Relaxed structures from a DFT study of these cases:
- the reaction Al* + F* + H(Me2amd)(g) → Al(Me2amd)* + HF(g) (Me2amd = N,N'-dimethylacetamidinate) at a top Al atom (originally bonded to 3 F and 3 O) on fluorinated α-Al2O3(0001), with 10.2 F per nm²
- the reaction Al(Me2amd)* + 2 F* → Al vacancy + AlF2(Me2amd)(g) (Me2amd = N,N'-dimethylacetamidinate) at a top Al atom (originally bonded to 3 F and 3 O) on fluorinated α-Al2O3(0001), with 10.2 F per nm²
- the reaction Al* + 3 F* → Al vacancy + AlF3(g) at a top Al atom (originally bonded to 3 F and 3 O) on fluorinated α-Al2O3(0001), with 10.2 F per nm²
- the reaction Al* + 3 F* + H(Me2amd)(g) → Al vacancy + AlF2(Me2amd)(g) + HF(g) (Me2amd = N,N'-dimethylacetamidinate) at a top Al atom (originally bonded to 3 F and 3 O) on fluorinated α-Al2O3(0001), with 10.2 F per nm²
- a top Al atom (originally bonded to 3 F and 3 O) carrying 1 Me2amd (the surface has 1 F fewer; Me2amd = N,N'-dimethylacetamidinate) on fluorinated α-Al2O3(0001), with 10.2 F per nm²

They can include metastable forms and reference structures, such as a clean host or a free molecule. Learned potentials proposed many of the starting structures, and made any amorphous part.

A slab (Al56C4F27H9N2O70), relaxed in r2SCAN+rVV10 with the first 42 atoms held:
168
Lattice="12.5758 0 0 -6.2879 10.891 0 0 0 30" pbc="T T F"
F 8.126 1.446 6.001
F 3.639 3.002 6.001
F -0.848 4.56 6
F 7.23 6.113 6.001
F 2.74 7.672 6
F -1.755 9.225 6
F 6.331 10.783 6
Al 0.031 0.167 7.603
Al 8.114 1.724 7.604
Al 3.624 3.28 7.603
Al -0.867 4.836 7.604
Al 7.217 6.391 7.604
Al 2.726 7.947 7.604
Al -1.766 9.503 7.603
F 8.436 0.029 8.319
F 3.944 1.584 8.319
F -0.547 3.14 8.318
F 7.538 4.697 8.318
F 3.046 6.253 8.318
F -1.445 7.808 8.318
F 6.639 9.364 8.318
O 11.106 0.622 8.385
O 1.325 1.072 8.357
O 6.614 2.178 8.385
O 9.409 2.628 8.357
O 2.123 3.734 8.385
O 4.918 4.184 8.357
O -2.368 5.29 8.385
O 0.427 5.74 8.357
O 5.716 6.846 8.385
O -4.065 7.295 8.357
O 1.225 8.402 8.385
O 4.02 8.852 8.357
O -3.267 9.957 8.384
O -0.472 10.407 8.357
Al 5.508 1.033 9.221
Al 1.017 2.589 9.221
Al 9.102 4.145 9.221
Al 4.61 5.701 9.221
Al 0.118 7.257 9.221
Al -4.372 8.813 9.221
Al 3.712 10.369 9.221
Al 2.664 0.471 9.543
Al 10.745 2.025 9.545
Al 6.255 3.58 9.545
Al 1.765 5.137 9.54
Al -2.728 6.692 9.543
Al 5.359 8.25 9.539
Al 0.865 9.807 9.543
O 4.29 0.107 10.469
O 6.814 0.523 10.49
O 9.608 0.899 10.472
O -0.203 1.665 10.47
O 2.321 2.083 10.486
O 5.12 2.454 10.465
O 7.881 3.221 10.471
O 10.405 3.635 10.488
O 0.626 4.012 10.466
O 3.388 4.781 10.459
O 5.917 5.197 10.482
O 8.711 5.567 10.47
O -1.103 6.332 10.469
O 1.422 6.749 10.487
O 4.222 7.126 10.462
O 6.986 7.89 10.468
O -3.067 8.305 10.49
O -0.272 8.677 10.467
O 2.492 9.446 10.467
O 5.018 9.862 10.488
O -4.761 10.235 10.468
Al 0.017 0.01 11.294
Al 8.093 1.567 11.309
Al 3.611 3.125 11.296
Al -0.886 4.673 11.291
Al 7.2 6.231 11.294
Al 2.711 7.79 11.285
Al -1.78 9.346 11.297
Al 5.375 1.03 11.831
Al 0.89 2.583 11.821
Al 8.956 4.137 11.829
Al 4.481 5.7 11.809
Al -0.015 7.252 11.818
Al -4.503 8.811 11.819
Al 3.577 10.37 11.819
O 11.153 0.514 12.631
O 3.86 1.699 12.633
O 6.667 2.06 12.631
O 2.171 3.625 12.629
O 4.689 4.061 12.624
O -2.326 5.178 12.632
O 0.202 5.593 12.647
O 2.97 6.367 12.636
O 5.764 6.744 12.622
O 1.269 8.295 12.626
O 3.797 8.712 12.645
O -3.219 9.849 12.635
O 8.357 0.136 12.662
O 1.105 0.928 12.655
O 9.184 2.484 12.657
O -0.626 3.248 12.653
O 7.446 4.8 12.664
O 8.29 7.152 12.652
O -1.523 7.916 12.658
O 6.562 9.476 12.652
O -0.693 10.256 12.655
Al 2.754 0.582 13.586
Al 10.805 2.124 13.574
Al 6.282 3.661 13.615
Al 1.841 5.231 13.556
Al -2.661 6.792 13.577
Al 5.422 8.352 13.57
Al 0.934 9.902 13.58
Al 12.463 0.01 13.887
Al 7.933 1.55 13.916
Al 3.505 3.115 13.897
Al -1.013 4.668 13.883
Al 7.066 6.226 13.881
Al 2.581 7.783 13.872
Al -1.915 9.347 13.894
O 2.373 1.982 14.734
F 5.064 2.662 14.701
O 10.46 3.53 14.738
O 5.959 5.113 14.747
O 1.483 6.635 14.707
O -3.023 8.198 14.742
O 5.064 9.758 14.734
O 6.859 0.381 14.765
F 9.527 1.009 14.817
O -0.427 1.521 14.765
O 7.665 3.078 14.774
F 0.543 4.123 14.819
O 3.163 4.64 14.755
F 8.635 5.682 14.815
O -1.326 6.181 14.764
F 4.144 7.245 14.792
O 6.758 7.745 14.755
F -0.358 8.757 14.844
O 2.273 9.283 14.764
F -4.846 10.349 14.822
O -2.209 10.866 14.763
Al 0.872 2.432 15.5
Al 8.959 3.989 15.5
Al 4.446 5.557 15.497
Al -0.008 7.061 15.497
Al -4.532 8.658 15.496
Al 3.558 10.207 15.503
Al 5.411 0.593 15.781
H 6.131 3.728 16.837
F 0.885 2.649 17.121
F 8.938 4.239 17.117
F 4.407 5.857 17.105
F 0.084 7.14 17.126
F -4.563 8.891 17.115
F 3.526 10.461 17.117
N 5.577 1.773 17.232
H -1.912 8.608 17.307
N -1.074 10.509 17.419
C 5.87 3.111 17.692
C 5.354 0.761 18.08
C -1.597 9.32 18.065
H 5.016 3.57 18.198
H 6.731 3.135 18.365
H -0.844 8.823 18.679
H -2.478 9.546 18.669
C 5.255 0.934 19.552
H 4.363 1.518 19.793
H 6.114 1.5 19.915
H -1.081 10.871 20.068

A slab (Al56C4F27H9N2O70), relaxed in r2SCAN+rVV10 with the first 42 atoms held:
168
Lattice="12.5758 0 0 -6.2879 10.891 0 0 0 30" pbc="T T F"
F 8.126 1.446 6.001
F 3.639 3.002 6.001
F -0.848 4.56 6
F 7.23 6.113 6.001
F 2.74 7.672 6
F -1.755 9.225 6
F 6.331 10.783 6
Al 0.031 0.167 7.603
Al 8.114 1.724 7.604
Al 3.624 3.28 7.603
Al -0.867 4.836 7.604
Al 7.217 6.391 7.604
Al 2.726 7.947 7.604
Al -1.766 9.503 7.603
F 8.436 0.029 8.319
F 3.944 1.584 8.319
F -0.547 3.14 8.318
F 7.538 4.697 8.318
F 3.046 6.253 8.318
F -1.445 7.808 8.318
F 6.639 9.364 8.318
O 11.106 0.622 8.385
O 1.325 1.072 8.357
O 6.614 2.178 8.385
O 9.409 2.628 8.357
O 2.123 3.734 8.385
O 4.918 4.184 8.357
O -2.368 5.29 8.385
O 0.427 5.74 8.357
O 5.716 6.846 8.385
O -4.065 7.295 8.357
O 1.225 8.402 8.385
O 4.02 8.852 8.357
O -3.267 9.957 8.384
O -0.472 10.407 8.357
Al 5.508 1.033 9.221
Al 1.017 2.589 9.221
Al 9.102 4.145 9.221
Al 4.61 5.701 9.221
Al 0.118 7.257 9.221
Al -4.372 8.813 9.221
Al 3.712 10.369 9.221
Al 2.665 0.471 9.544
Al 10.746 2.025 9.543
Al 6.254 3.581 9.544
Al 1.765 5.137 9.541
Al -2.728 6.692 9.543
Al 5.359 8.25 9.54
Al 0.865 9.806 9.542
O 4.29 0.107 10.47
O 6.814 0.522 10.488
O 9.609 0.9 10.469
O -0.201 1.664 10.469
O 2.322 2.083 10.488
O 5.118 2.455 10.465
O 7.882 3.223 10.467
O 10.406 3.634 10.484
O 0.628 4.011 10.466
O 3.387 4.782 10.461
O 5.916 5.197 10.483
O 8.71 5.567 10.468
O -1.102 6.332 10.467
O 1.422 6.751 10.489
O 4.221 7.127 10.465
O 6.985 7.89 10.468
O -3.067 8.305 10.491
O -0.271 8.678 10.467
O 2.492 9.446 10.467
O 5.018 9.862 10.488
O -4.759 10.235 10.468
Al 0.018 0.01 11.294
Al 8.093 1.568 11.301
Al 3.611 3.126 11.298
Al -0.886 4.673 11.287
Al 7.198 6.231 11.295
Al 2.71 7.792 11.29
Al -1.779 9.346 11.298
Al 5.377 1.031 11.832
Al 0.893 2.581 11.822
Al 8.953 4.138 11.824
Al 4.477 5.702 11.813
Al -0.012 7.252 11.818
Al -4.501 8.811 11.82
Al 3.578 10.37 11.817
O 11.155 0.514 12.629
O 3.864 1.692 12.645
O 6.671 2.071 12.616
O 2.172 3.624 12.634
O 4.688 4.061 12.626
O -2.326 5.174 12.621
O 0.204 5.593 12.647
O 2.965 6.37 12.645
O 5.761 6.744 12.626
O 8.288 7.15 12.648
O 1.267 8.299 12.633
O 3.795 8.715 12.649
O -3.215 9.846 12.64
O 8.359 0.139 12.657
O 1.11 0.927 12.659
O 9.186 2.485 12.652
O -0.625 3.245 12.651
O 7.445 4.802 12.663
O -1.521 7.913 12.655
O 6.564 9.475 12.651
O -0.693 10.256 12.656
Al 2.761 0.571 13.603
Al 10.806 2.121 13.572
Al 6.284 3.665 13.616
Al 1.836 5.234 13.565
Al -2.664 6.785 13.567
Al 5.424 8.352 13.572
Al 0.931 9.918 13.58
Al 12.47 0.009 13.883
Al 7.939 1.565 13.898
Al 3.507 3.115 13.897
Al -1.018 4.661 13.874
Al 7.067 6.227 13.885
Al 2.572 7.789 13.88
Al -1.91 9.331 13.897
O 6.849 0.422 14.738
O 2.379 1.98 14.74
F 5.073 2.661 14.7
O 10.458 3.526 14.735
O 5.961 5.113 14.75
O -1.339 6.169 14.744
O 1.471 6.641 14.727
O -3.021 8.183 14.734
O 5.07 9.76 14.731
F 9.53 1.014 14.81
O -0.427 1.518 14.765
O 7.666 3.082 14.771
F 0.545 4.122 14.814
O 3.165 4.644 14.758
F 8.632 5.678 14.815
F 4.141 7.252 14.793
O 6.763 7.748 14.76
O 2.27 9.298 14.77
F -4.839 10.347 14.818
O -2.203 10.828 14.795
F -0.354 8.754 14.851
Al 0.87 2.429 15.497
Al 8.957 3.988 15.504
Al 4.454 5.563 15.498
Al -0.042 7.048 15.498
Al -4.517 8.653 15.504
Al 3.568 10.219 15.493
Al 5.407 0.616 15.779
H 3.565 3.267 16.864
F 0.873 2.662 17.116
F 8.93 4.212 17.123
F 4.41 5.894 17.101
F -0.079 7.075 17.131
F -4.516 8.911 17.118
F 3.551 10.469 17.11
N 4.85 1.678 17.233
H 1.125 9.223 17.284
N -0.351 10.677 17.421
C 4.113 2.83 17.695
C 5.408 0.81 18.082
H 4.768 3.6 18.114
C 0.573 9.755 18.054
H 3.361 2.566 18.442
H 0.059 9.008 18.66
H 1.311 10.282 18.663
C 5.424 1.001 19.555
H 5.889 1.957 19.804
H 4.396 1.042 19.922
H 5.948 0.198 20.063

A slab (Al56C4F27H9N2O70), relaxed in r2SCAN+rVV10 with the first 42 atoms held:
168
Lattice="12.5758 0 0 -6.2879 10.891 0 0 0 30" pbc="T T F"
F 8.126 1.446 6.001
F 3.639 3.002 6.001
F -0.848 4.56 6
F 7.23 6.113 6.001
F 2.74 7.672 6
F -1.755 9.225 6
F 6.331 10.783 6
Al 0.031 0.167 7.603
Al 8.114 1.724 7.604
Al 3.624 3.28 7.603
Al -0.867 4.836 7.604
Al 7.217 6.391 7.604
Al 2.726 7.947 7.604
Al -1.766 9.503 7.603
F 8.436 0.029 8.319
F 3.944 1.584 8.319
F -0.547 3.14 8.318
F 7.538 4.697 8.318
F 3.046 6.253 8.318
F -1.445 7.808 8.318
F 6.639 9.364 8.318
O 11.106 0.622 8.385
O 1.325 1.072 8.357
O 6.614 2.178 8.385
O 9.409 2.628 8.357
O 2.123 3.734 8.385
O 4.918 4.184 8.357
O -2.368 5.29 8.385
O 0.427 5.74 8.357
O 5.716 6.846 8.385
O -4.065 7.295 8.357
O 1.225 8.402 8.385
O 4.02 8.852 8.357
O -3.267 9.957 8.384
O -0.472 10.407 8.357
Al 5.508 1.033 9.221
Al 1.017 2.589 9.221
Al 9.102 4.145 9.221
Al 4.61 5.701 9.221
Al 0.118 7.257 9.221
Al -4.372 8.813 9.221
Al 3.712 10.369 9.221
Al 2.665 0.471 9.544
Al 10.746 2.025 9.543
Al 6.254 3.581 9.544
Al 1.765 5.137 9.541
Al -2.728 6.692 9.543
Al 5.359 8.25 9.54
Al 0.865 9.806 9.542
O 4.29 0.107 10.47
O 6.814 0.522 10.488
O 9.609 0.9 10.469
O -0.201 1.664 10.47
O 2.322 2.083 10.488
O 5.118 2.455 10.465
O 7.882 3.223 10.466
O 10.407 3.634 10.485
O 0.628 4.011 10.467
O 3.387 4.782 10.461
O 5.916 5.197 10.483
O 8.71 5.567 10.468
O -1.102 6.332 10.468
O 1.422 6.751 10.489
O 4.221 7.127 10.465
O 6.985 7.89 10.468
O -3.067 8.305 10.491
O -0.271 8.678 10.468
O 2.492 9.446 10.467
O 5.018 9.862 10.488
O -4.759 10.235 10.469
Al 0.018 0.01 11.294
Al 8.093 1.568 11.301
Al 3.611 3.126 11.298
Al -0.886 4.673 11.288
Al 7.199 6.231 11.295
Al 2.71 7.792 11.29
Al -1.779 9.346 11.299
Al 5.377 1.031 11.832
Al 0.893 2.581 11.823
Al 8.953 4.138 11.825
Al 4.477 5.702 11.812
Al -0.012 7.252 11.818
Al -4.5 8.811 11.82
Al 3.578 10.37 11.817
O 11.155 0.514 12.629
O 3.864 1.692 12.645
O 6.671 2.071 12.615
O 2.172 3.624 12.634
O 4.687 4.061 12.626
O -2.326 5.173 12.622
O 0.204 5.593 12.648
O 2.965 6.37 12.645
O 5.761 6.744 12.626
O 8.288 7.15 12.648
O 1.267 8.299 12.633
O 3.795 8.715 12.649
O -3.215 9.847 12.64
O 8.36 0.139 12.657
O 1.11 0.927 12.659
O 9.186 2.485 12.652
O -0.625 3.245 12.652
O 7.445 4.802 12.662
O -1.521 7.913 12.656
O 6.564 9.475 12.651
O -0.694 10.256 12.656
Al 2.761 0.571 13.603
Al 10.806 2.121 13.574
Al 6.285 3.665 13.616
Al 1.837 5.234 13.565
Al -2.665 6.785 13.567
Al 5.424 8.352 13.572
Al 0.932 9.918 13.58
Al 12.47 0.01 13.883
Al 7.939 1.565 13.897
Al 3.508 3.115 13.897
Al -1.018 4.661 13.876
Al 7.067 6.227 13.884
Al 2.572 7.789 13.88
Al -1.91 9.331 13.897
O 6.85 0.422 14.738
O 2.38 1.98 14.74
F 5.074 2.66 14.7
O 10.456 3.527 14.737
O 5.962 5.113 14.748
O -1.339 6.169 14.745
O 1.471 6.641 14.727
O -3.022 8.183 14.735
O 5.07 9.76 14.731
F 9.531 1.014 14.809
O -0.426 1.518 14.765
O 7.665 3.082 14.769
F 0.545 4.121 14.816
O 3.165 4.644 14.758
F 8.632 5.679 14.814
F 4.14 7.251 14.794
O 6.763 7.748 14.759
O 2.27 9.297 14.77
F -4.839 10.348 14.817
O -2.203 10.828 14.795
F -0.354 8.753 14.852
Al 0.872 2.429 15.497
Al 8.954 3.989 15.504
Al 4.455 5.563 15.498
Al -0.041 7.048 15.498
Al -4.519 8.654 15.504
Al 3.568 10.219 15.493
Al 5.407 0.616 15.779
H 3.584 3.277 16.858
F 0.879 2.66 17.117
F 8.919 4.217 17.123
F 4.416 5.889 17.102
F -0.075 7.071 17.131
F -4.521 8.915 17.118
F 3.552 10.468 17.11
N 4.854 1.679 17.233
H 1.129 9.225 17.285
N -0.349 10.676 17.421
C 4.115 2.83 17.695
C 5.414 0.812 18.082
H 4.764 3.592 18.133
C 0.573 9.754 18.054
H 3.347 2.561 18.424
H 0.056 9.004 18.655
H 1.307 10.278 18.669
C 5.442 1.009 19.554
H 5.977 1.93 19.796
H 4.422 1.127 19.923
H 5.91 0.173 20.065

A slab (Al56C4F27H9N2O70), relaxed in r2SCAN+rVV10 with the first 42 atoms held:
168
Lattice="12.5758 0 0 -6.2879 10.891 0 0 0 30" pbc="T T F"
F 8.126 1.446 6.001
F 3.639 3.002 6.001
F -0.848 4.56 6
F 7.23 6.113 6.001
F 2.74 7.672 6
F -1.755 9.225 6
F 6.331 10.783 6
Al 0.031 0.167 7.603
Al 8.114 1.724 7.604
Al 3.624 3.28 7.603
Al -0.867 4.836 7.604
Al 7.217 6.391 7.604
Al 2.726 7.947 7.604
Al -1.766 9.503 7.603
F 8.436 0.029 8.319
F 3.944 1.584 8.319
F -0.547 3.14 8.318
F 7.538 4.697 8.318
F 3.046 6.253 8.318
F -1.445 7.808 8.318
F 6.639 9.364 8.318
O 11.106 0.622 8.385
O 1.325 1.072 8.357
O 6.614 2.178 8.385
O 9.409 2.628 8.357
O 2.123 3.734 8.385
O 4.918 4.184 8.357
O -2.368 5.29 8.385
O 0.427 5.74 8.357
O 5.716 6.846 8.385
O -4.065 7.295 8.357
O 1.225 8.402 8.385
O 4.02 8.852 8.357
O -3.267 9.957 8.384
O -0.472 10.407 8.357
Al 5.508 1.033 9.221
Al 1.017 2.589 9.221
Al 9.102 4.145 9.221
Al 4.61 5.701 9.221
Al 0.118 7.257 9.221
Al -4.372 8.813 9.221
Al 3.712 10.369 9.221
Al 2.664 0.471 9.542
Al 10.745 2.025 9.543
Al 6.255 3.58 9.544
Al 1.765 5.137 9.542
Al -2.727 6.694 9.541
Al 5.357 8.249 9.542
Al 0.865 9.806 9.543
O 4.287 0.112 10.465
O 6.815 0.527 10.487
O 9.609 0.899 10.469
O -0.202 1.665 10.469
O 2.32 2.082 10.489
O 5.118 2.457 10.468
O 7.883 3.222 10.469
O 10.406 3.636 10.487
O 0.628 4.011 10.466
O 3.39 4.778 10.469
O 5.915 5.194 10.487
O 8.712 5.567 10.466
O -1.101 6.332 10.466
O 1.424 6.748 10.488
O 4.219 7.124 10.467
O 6.983 7.89 10.466
O -3.067 8.305 10.487
O -0.271 8.675 10.462
O 2.492 9.445 10.469
O 5.016 9.86 10.488
O -4.762 10.235 10.465
Al 0.016 0.01 11.293
Al 8.097 1.566 11.306
Al 3.608 3.121 11.302
Al -0.883 4.676 11.289
Al 7.201 6.233 11.289
Al 2.708 7.789 11.295
Al -1.78 9.347 11.293
Al 5.375 1.029 11.829
Al 0.89 2.582 11.822
Al 8.963 4.139 11.822
Al 4.476 5.696 11.819
Al -0.015 7.255 11.818
Al -4.501 8.813 11.817
Al 3.575 10.367 11.821
O 11.152 0.514 12.629
O 3.864 1.704 12.648
O 6.662 2.074 12.628
O -0.626 3.249 12.65
O 2.171 3.626 12.633
O -2.325 5.182 12.627
O 0.202 5.598 12.647
O 5.759 6.74 12.625
O 8.287 7.155 12.645
O -1.524 7.917 12.649
O 1.271 8.293 12.63
O 6.563 9.475 12.649
O -3.221 9.85 12.627
O -0.694 10.254 12.624
O 8.356 0.138 12.658
O 1.106 0.927 12.658
O 9.184 2.485 12.654
O 4.694 4.048 12.653
O 7.452 4.806 12.653
O 2.967 6.363 12.654
O 3.796 8.709 12.653
Al 2.757 0.572 13.594
Al 10.804 2.125 13.569
Al 6.311 3.673 13.594
Al 1.83 5.234 13.574
Al -2.661 6.801 13.57
Al 5.425 8.351 13.567
Al 0.915 9.912 13.584
Al 12.466 0.009 13.883
Al 7.931 1.546 13.912
Al 3.488 3.112 13.903
Al -1.018 4.676 13.878
Al 7.064 6.227 13.877
Al 2.572 7.784 13.888
Al -1.905 9.359 13.888
O 6.812 0.405 14.718
O 2.356 1.981 14.739
O 10.459 3.531 14.734
O 5.964 5.095 14.739
O 1.467 6.641 14.735
O -3.015 8.205 14.731
O 5.069 9.754 14.727
O -2.183 10.873 14.738
F 9.524 1.001 14.822
O -0.433 1.518 14.764
F 5.044 2.595 14.811
O 7.67 3.085 14.764
F 0.549 4.135 14.79
O 3.163 4.633 14.766
F 8.636 5.694 14.788
O -1.327 6.185 14.762
F 4.135 7.231 14.824
O 6.757 7.741 14.754
F -0.348 8.781 14.803
O 2.266 9.295 14.768
F -4.845 10.338 14.826
Al 0.852 2.448 15.492
Al 8.959 4.009 15.491
Al 4.459 5.537 15.509
Al -0.036 7.098 15.503
Al -4.522 8.64 15.498
Al 3.567 10.198 15.498
Al 5.357 0.887 15.721
H 8.44 1.625 17.037
H 2.285 0.442 17.059
F 0.766 2.773 17.094
F 8.975 4.364 17.089
F 4.452 5.738 17.131
F -0.053 7.376 17.114
F -4.549 8.833 17.121
F 3.593 10.406 17.12
N 4.254 1.022 17.297
N 6.387 1.433 17.268
C 7.696 1.661 17.829
C 2.957 0.737 17.862
C 5.308 1.342 18.04
H 7.78 2.637 18.312
H 2.517 1.606 18.355
H 7.98 0.883 18.545
H -3.302 10.789 18.563
C 5.313 1.542 19.512
H 5.852 2.455 19.764
H 4.306 1.59 19.917
H 5.845 0.714 19.988

A slab (Al56C4F27H9N2O70), relaxed in r2SCAN+rVV10 with the first 42 atoms held:
168
Lattice="12.5758 0 0 -6.2879 10.891 0 0 0 30" pbc="T T F"
F 8.126 1.446 6.001
F 3.639 3.002 6.001
F -0.848 4.56 6
F 7.23 6.113 6.001
F 2.74 7.672 6
F -1.755 9.225 6
F 6.331 10.783 6
Al 0.031 0.167 7.603
Al 8.114 1.724 7.604
Al 3.624 3.28 7.603
Al -0.867 4.836 7.604
Al 7.217 6.391 7.604
Al 2.726 7.947 7.604
Al -1.766 9.503 7.603
F 8.436 0.029 8.319
F 3.944 1.584 8.319
F -0.547 3.14 8.318
F 7.538 4.697 8.318
F 3.046 6.253 8.318
F -1.445 7.808 8.318
F 6.639 9.364 8.318
O 11.106 0.622 8.385
O 1.325 1.072 8.357
O 6.614 2.178 8.385
O 9.409 2.628 8.357
O 2.123 3.734 8.385
O 4.918 4.184 8.357
O -2.368 5.29 8.385
O 0.427 5.74 8.357
O 5.716 6.846 8.385
O -4.065 7.295 8.357
O 1.225 8.402 8.385
O 4.02 8.852 8.357
O -3.267 9.957 8.384
O -0.472 10.407 8.357
Al 5.508 1.033 9.221
Al 1.017 2.589 9.221
Al 9.102 4.145 9.221
Al 4.61 5.701 9.221
Al 0.118 7.257 9.221
Al -4.372 8.813 9.221
Al 3.712 10.369 9.221
Al 2.67 0.476 9.542
Al 10.752 2.031 9.536
Al 6.248 3.583 9.544
Al -2.726 6.693 9.538
Al 5.358 8.247 9.54
Al 0.868 9.806 9.538
Al 1.765 5.133 9.551
O 7.873 3.233 10.449
O 4.3 0.103 10.471
O 6.815 0.517 10.484
O 9.617 0.903 10.469
O -0.201 1.668 10.466
O 2.324 2.082 10.492
O 5.122 2.452 10.473
O 10.413 3.646 10.483
O 0.624 4.01 10.481
O 3.383 4.781 10.466
O 5.912 5.199 10.472
O 8.714 5.575 10.471
O -1.108 6.335 10.47
O 1.42 6.752 10.489
O 4.219 7.127 10.469
O 6.989 7.891 10.465
O -3.062 8.303 10.485
O -0.265 8.682 10.475
O 2.498 9.439 10.465
O 5.021 9.863 10.49
O -4.75 10.24 10.471
Al 0.031 0.016 11.292
Al 8.081 1.576 11.279
Al 3.609 3.124 11.329
Al -0.89 4.684 11.312
Al 7.182 6.23 11.296
Al 2.712 7.778 11.299
Al -1.777 9.344 11.284
Al 5.384 1.043 11.845
Al 0.902 2.604 11.838
Al 8.934 4.185 11.807
Al 4.462 5.693 11.826
Al -0.002 7.237 11.819
Al -4.485 8.797 11.813
Al 3.594 10.356 11.795
O 8.38 0.139 12.625
O 11.204 0.507 12.623
O 3.872 1.669 12.648
O 6.691 2.042 12.644
O 9.163 2.53 12.568
O 4.696 4.06 12.622
O 7.429 4.819 12.636
O 0.197 5.595 12.635
O 5.767 6.743 12.615
O 8.312 7.148 12.647
O 1.283 8.296 12.634
O 6.586 9.476 12.633
O -3.186 9.841 12.614
O 1.078 0.961 12.673
O -0.633 3.208 12.684
O 2.191 3.605 12.656
O -2.319 5.133 12.679
O 2.956 6.36 12.669
O -1.506 7.907 12.659
O 3.803 8.712 12.652
O -0.67 10.275 12.703
Al 10.697 2.096 13.394
Al 2.706 0.548 13.535
Al 5.456 8.331 13.547
Al 0.973 9.9 13.52
Al 6.272 3.67 13.633
Al -2.654 6.77 13.601
Al 1.805 5.191 13.658
Al 8.046 1.624 13.895
Al -0.952 4.632 13.939
Al 7.098 6.229 13.885
Al 2.602 7.774 13.896
Al -1.871 9.311 13.873
Al 6.219 10.864 13.912
Al 3.53 3.101 13.953
F 7.016 0.401 14.703
O 9.679 1.101 14.657
F 5.099 2.736 14.716
O 7.687 3.163 14.706
O 6.8 7.766 14.729
O -2.997 8.218 14.738
O 5.089 9.706 14.702
F -2.23 10.792 14.72
O 2.492 1.918 14.759
O 10.524 3.413 14.829
F 0.582 4.269 14.757
O 3.188 4.65 14.781
O 5.989 5.148 14.759
F 8.655 5.645 14.797
O -1.326 6.176 14.771
O 1.483 6.687 14.759
F 4.151 7.245 14.824
F -0.332 8.82 14.837
O 2.285 9.317 14.784
O -4.804 10.502 14.869
O -0.368 1.383 15.181
Al 3.597 10.334 15.29
Al -4.526 8.782 15.438
Al 4.476 5.549 15.512
Al -0.035 7.099 15.491
Al 8.949 3.931 15.653
Al 1.326 1.221 15.797
Al 10.699 1.959 16.143
F 8.996 2.39 16.64
F 10.351 0.2 16.822
F 4.478 5.806 17.134
H 8.196 6.248 17.105
F -0.11 7.292 17.124
F -4.542 8.854 17.089
N 9.689 4.78 17.169
H -2.757 6.908 17.317
F 1.555 1.218 17.416
N -1.353 3.039 17.619
C -3.419 6.082 17.588
C -1.896 4.24 17.892
H -0.519 1.332 18.506
C -0.619 2.393 18.722
H 8.972 6.121 18.661
H 0.392 2.782 18.848
H -1.311 6.074 18.815
C -1.374 5.018 19.065
H -0.387 4.679 19.359
H -1.165 2.489 19.662
H -2.042 4.914 19.924
